Relaxed surfaces of BaY4Si5O17 (P21/m)

Miller indices refer to the conventional cell with roughly a = 5.6 Å, b = 20.0 Å, c = 6.9 Å, beta = 106.7°. A slab's termination, or an adsorbate's site, needn't be the most stable one. Unless it was free, the lattice is the bulk crystal's, which may come from another functional.

A (12-1) slab (6 Ba, 102 O, 30 Si and 24 Y atoms), relaxed in r2SCAN with the first 54 atoms held:
162
Lattice="7.4973 0 0 2.2194 22.063 0 0 0 28.6024" pbc="T T F"
O 2.065 2.386 12.302
Si 1.862 3.995 12.272
O 2.989 17.521 12.324
O 5.548 2.531 12.442
Ba 7.565 17.479 12.41
Y 1.159 11.024 12.575
Y 3.239 15.278 12.773
O 0.486 4.5 12.935
O 2.043 8.878 12.873
O 5.533 8.906 12.867
O 7.651 13.054 13.039
O 4.169 13.254 13.069
O 3.111 4.579 13.232
Y 3.798 1.373 13.255
Si 8.733 21.2 13.327
Si 3.963 5.981 13.356
O 5.034 19.618 13.465
O 9.042 19.63 13.491
O 7.208 21.587 13.735
O 5.402 5.651 14.027
Y 6.478 3.53 14.227
Si 5.842 9.733 14.212
O 6.606 15.128 14.211
O 0 0 14.301
O 7.984 7.217 14.273
Si 1.862 8.052 14.269
O 7.367 10.293 14.269
O 4.858 11.031 14.301
O 2.35 11.77 14.333
Si 7.855 14.011 14.333
O 1.733 14.845 14.329
O 3.111 6.935 14.392
Si 3.875 12.33 14.391
Y 3.239 18.533 14.376
O 4.315 16.412 14.575
O 2.508 0.476 14.867
O 0.674 2.433 15.112
O 4.682 2.445 15.137
Si 5.754 16.082 15.247
Si 0.984 0.863 15.276
Y 5.919 20.69 15.348
O 6.606 17.484 15.371
O 5.548 8.809 15.534
O 2.065 9.009 15.563
O 4.184 13.157 15.736
O 7.673 13.185 15.73
O 9.23 17.563 15.667
Y 6.478 6.785 15.829
Y 8.558 11.039 16.027
Ba 2.152 4.584 16.193
O 4.169 19.532 16.16
O 6.728 4.542 16.278
Si 7.855 18.068 16.331
O 7.651 19.677 16.3
O 0.583 5.445 7.747
O 0.896 8.144 7.892
Si 7.483 6.827 8.141
O 7.432 19.111 8.202
O 3.365 4.469 8.391
Y 6.083 13.147 8.354
O 8.571 15.076 8.424
O 5.195 15.18 8.501
Ba 4.975 19.825 8.504
O 6.876 11.164 8.591
O 2.537 10.387 8.738
Y 8.138 17.205 8.778
Y 1.517 3.809 8.924
O 6.116 6.876 8.881
O 6.596 21.884 8.884
Si 1.758 8.967 9.083
O 2.345 1.633 9.158
O 2.723 21.332 9.261
Si 3.835 1.204 9.357
O 4.5 12.311 9.545
Y 4.122 5.857 9.691
O 2.77 7.881 9.713
Si 3.034 11.642 9.749
O 1.976 12.863 9.665
Si 8.681 14.283 9.838
O 3.956 17.218 9.762
Y 8.311 20.513 9.751
Si 6.688 10.269 9.917
Si 5.155 16.02 9.861
O 5.399 9.343 10.018
O 4.803 2.195 10.052
O 7.128 13.795 10.102
O 6.516 16.896 10.083
O 8.066 9.298 10.164
O 9.239 18.463 10.24
O 7.365 2.589 10.34
O 5.668 4.622 10.722
Y 0.931 0.671 10.84
O 2.052 4.72 10.818
Si 5.929 3.064 10.927
Si 3.198 18.154 10.875
O 4.08 19.515 11.023
O 1.711 15.207 11.067
O 2.961 10.987 11.238
O 4.887 15.181 11.236
O 6.655 19.742 11.244
O 6.818 11.18 11.285
Y 3.892 8.924 11.475
Y 5.857 13.078 11.713
Ba 7.057 6.834 11.829
O 8.974 21.658 11.772
O 5.058 21.829 11.767
O 4.136 6.682 11.909
Si 5.296 20.214 11.955
Si 4.421 1.849 16.648
O 5.581 15.381 16.693
O 4.659 0.234 16.835
O 0.742 0.405 16.831
Ba 2.659 15.229 16.773
Y 3.86 8.985 16.889
Y 5.825 13.139 17.127
O 2.899 10.883 17.317
O 3.061 2.321 17.359
O 4.83 6.882 17.367
O 6.755 11.076 17.364
O 8.006 6.856 17.536
O 5.636 2.548 17.58
Si 6.519 3.909 17.727
Si 3.787 18.999 17.676
O 7.664 17.343 17.785
Y 8.786 21.392 17.762
O 4.049 17.441 17.88
O 2.351 19.474 18.263
O 0.478 3.6 18.362
O 1.65 12.765 18.438
O 3.201 5.167 18.52
O 2.589 8.268 18.5
O 4.318 12.72 18.584
O 4.914 19.868 18.551
Si 4.561 6.043 18.742
Si 3.029 11.794 18.686
O 5.761 4.845 18.841
Si 1.036 7.78 18.764
Y 1.406 1.55 18.851
O 7.741 9.2 18.937
Si 6.682 10.421 18.854
O 6.947 14.182 18.89
Y 5.595 16.206 18.911
O 5.217 9.752 19.057
Si 5.882 20.859 19.246
O 6.993 0.731 19.342
O 7.372 20.43 19.444
Si 7.958 13.096 19.519
O 3.12 0.179 19.719
O 3.601 15.187 19.721
Y 8.2 18.254 19.678
Y 1.579 4.858 19.824
O 7.18 11.676 19.864
O 2.841 10.899 20.012
Ba 4.741 2.238 20.098
O 4.522 6.883 20.102
O 1.145 6.987 20.179
Y 3.634 8.916 20.249
O 6.352 17.594 20.211
O 2.285 2.952 20.4
Si 2.234 15.236 20.461
O 8.82 13.919 20.711
O 9.133 16.618 20.855

A (120) slab (6 Ba, 102 O, 30 Si and 24 Y atoms), relaxed in r2SCAN with the first 66 atoms held:
162
Lattice="6.8812 0 0 3.1759 22.462 0 0 0 29.6773" pbc="T T F"
O 2.453 16.09 12.216
O 2.184 11.536 12.263
Y 6.951 12.307 12.264
O 6.582 14.59 12.296
Ba 8.306 18.712 12.42
O 2.31 4.639 12.625
O 4.207 9.115 12.579
O 4.736 12.206 12.65
Si 1.933 3.077 12.709
O 6.715 10.025 12.724
Y 2.02 9.353 12.768
O 1.21 7.206 12.934
O 5.749 16.991 12.852
Y 5.363 2.432 12.991
O 5.896 5.667 13.024
O 3.148 2.167 13.289
Si 4.787 18.263 13.257
O 4.167 22.112 13.483
O 0.597 2.86 13.633
Si 5.441 9.436 13.558
Si 6.204 15.536 13.558
O 5.321 0.343 13.827
Si 6.858 6.709 13.86
Y 3.106 0.078 14.125
O 5.749 19.305 14.093
O 3.554 17.766 14.183
O 5.896 7.982 14.265
Y 2.744 15.619 14.349
O 4.93 14.947 14.393
Si 9.712 21.895 14.408
O 6.909 12.766 14.467
O 7.438 15.857 14.538
O 9.335 20.333 14.492
Ba 3.339 6.26 14.697
O 5.063 10.382 14.821
O 2.31 8.883 14.901
Y 4.694 12.665 14.853
O 2.579 13.436 14.854
O 5.128 3.311 15.147
O 7.344 5.977 15.223
Si 8.124 12.786 15.546
Y 7.313 3.646 15.731
Si 6.204 19.52 15.696
O 2.619 3.936 15.826
O 6.582 21.096 15.786
O 0 0 15.898
O 1.588 11.231 15.898
O 3.475 1.367 16.009
O 7.438 18.526 15.97
Si 3.853 2.942 16.099
Y 2.744 18.816 16.064
Si 1.933 9.676 16.249
O 2.713 16.485 16.572
O 4.93 19.151 16.648
O 7.478 9.026 16.941
Y 5.363 9.797 16.943
O 7.747 13.58 16.894
O 4.994 12.08 16.975
Ba 6.718 16.202 17.099
O 0.722 2.129 17.303
O 2.619 6.605 17.257
O 3.148 9.696 17.328
Si 0.345 0.567 17.388
Y 7.313 6.843 17.447
O 5.128 7.515 17.403
O 4.161 14.48 17.53
O 5.626 11.462 7.991
O 8.292 12.245 7.958
O 7.116 19.46 7.975
Y 3.428 11.544 8.188
O 4.996 6.894 8.267
O 2.864 9.5 8.329
Y 7.057 5.656 8.371
O 5.016 4.446 8.57
O 7.581 7.797 8.585
O 0.557 3.362 8.848
Si 7.009 11.743 8.782
O 2.518 5.665 8.939
Si 4.122 5.737 8.916
O 6.447 17.062 9.012
Si 7.569 18.232 9.039
O 3.109 2.268 9.125
Si 1.598 8.978 9.194
Si 6.479 20.367 9.196
O 9.135 18.08 9.292
Y 5.278 2.409 9.376
O 4.882 20.386 9.363
O 7.464 10.278 9.529
O 7.243 21.759 9.491
O 0.718 0.873 9.609
Si 1.569 2.28 9.587
O 8.492 15.284 9.847
Y 4.379 18.085 9.835
Ba 5.09 8.949 9.899
O 6.685 12.782 10.041
Y 6.44 15.024 10.117
O 3.862 11.4 10.25
O 4.245 15.906 10.216
O 6.911 19.172 10.315
O 6.905 5.823 10.561
O 4.35 6.063 10.7
O 2.181 8.44 10.655
Si 2.844 15.297 10.862
Y 2.087 6.21 11.114
Y 4.198 21.742 11.115
Si 7.759 22.047 11.062
O 5.092 1.119 11.151
O 1.517 2.61 11.223
O 3.191 13.748 11.248
O 5.38 3.746 11.272
O 9.011 21.067 11.348
Si 5.645 5.307 11.408
Si 3.51 12.207 11.593
O 4.25 18.918 11.867
O 6.423 21.772 11.953
Y 7.041 22.243 17.584
O 4.284 3.204 17.675
O 6.551 4.692 17.699
Si 3.255 15.796 17.918
O 5.845 0.46 18.208
Si 3.863 6.891 18.232
Si 4.654 13.056 18.227
O 9.518 19.771 18.17
O 4.735 22.26 18.208
O 6.934 20.251 18.536
Si 5.274 4.135 18.595
O 4.284 16.813 18.687
O 8.835 15.436 18.796
O 4.327 5.454 18.962
Y 4.763 19.704 19.048
O 3.42 12.463 19.112
O 5.912 13.376 19.143
O 5.49 9.925 19.197
Y 8.106 13.246 19.19
Ba 1.636 3.488 19.281
Si 8.331 19.836 19.357
O 3.37 7.838 19.455
Y 3.215 10.291 19.611
O 3.382 0.915 19.655
O 7.94 10.974 19.664
O 5.75 3.26 19.844
O 7.279 6.626 19.792
Si 1.938 0.19 19.92
O 8.242 18.399 20.054
Y 5.574 0.796 20.317
O 8.651 21.16 20.293
O 0.865 1.297 20.389
Si 6.557 10.445 20.35
O 6.192 16.158 20.399
Si 4.747 16.851 20.356
O 5.04 21.252 20.589
Si 6.399 7.523 20.746
O 4.767 18.407 20.66
Y 8.371 16.285 20.789
O 7.046 8.929 21.064
O 7.954 14.17 21.108
O 3.672 15.984 21.185
O 5.852 11.35 21.414
Y 3.129 7.612 21.523
O 5.23 6.989 21.633
O 3.161 9.511 21.618
Ba 5.487 13.827 21.652
